Relaxed surfaces of Zr2ScBi (I-4)

Miller indices refer to the conventional cell with roughly a = 11.6 Å, c = 5.8 Å. A slab's termination, or an adsorbate's site, needn't be the most stable one. Unless it was free, the lattice is the bulk crystal's, which may come from another functional.

A (101) slab (8 Bi, 8 Sc and 16 Zr atoms, net moment 5.6 μB), relaxed in r2SCAN with the first 11 atoms held:
32
Lattice="8.6698 0 0 0.9862 8.6135 0 0 0 25.0968" pbc="T T F"
Zr 2.445 8.595 10.548
Bi 8.095 7.72 11.163
Zr 1.689 2.826 11.595
Sc 4.801 3.879 11.894
Zr 4.577 0.755 12.194
Bi 4.024 6.753 12.38
Bi 7.663 3.672 12.717
Zr 1.205 5.967 12.895
Sc 6.773 6.444 13.505
Zr 7.642 0.634 13.736
Bi 3.475 2.601 14.245
Bi 1.045 5.341 7.323
Zr 3.033 7.759 7.884
Sc 8.804 8.067 8.285
Zr 0.967 2.427 8.627
Bi 5.538 4.338 8.909
Zr 3.758 1.896 9.546
Zr 2.743 5.233 9.818
Sc 5.428 7.265 9.76
Sc 8.279 4.95 10.009
Zr 7.103 1.947 10.232
Zr 1.816 0.071 14.507
Sc 3.548 5.517 15.113
Zr 0.733 3.529 15.179
Sc 6.215 3.14 15.362
Zr 5.137 0.144 15.527
Zr 9.186 6.878 15.685
Zr 8.563 1.045 16.647
Bi 6.236 5.911 16.553
Sc 2.919 2.054 17.073
Zr 3.397 7.597 17.197
Bi 1.914 4.872 17.633
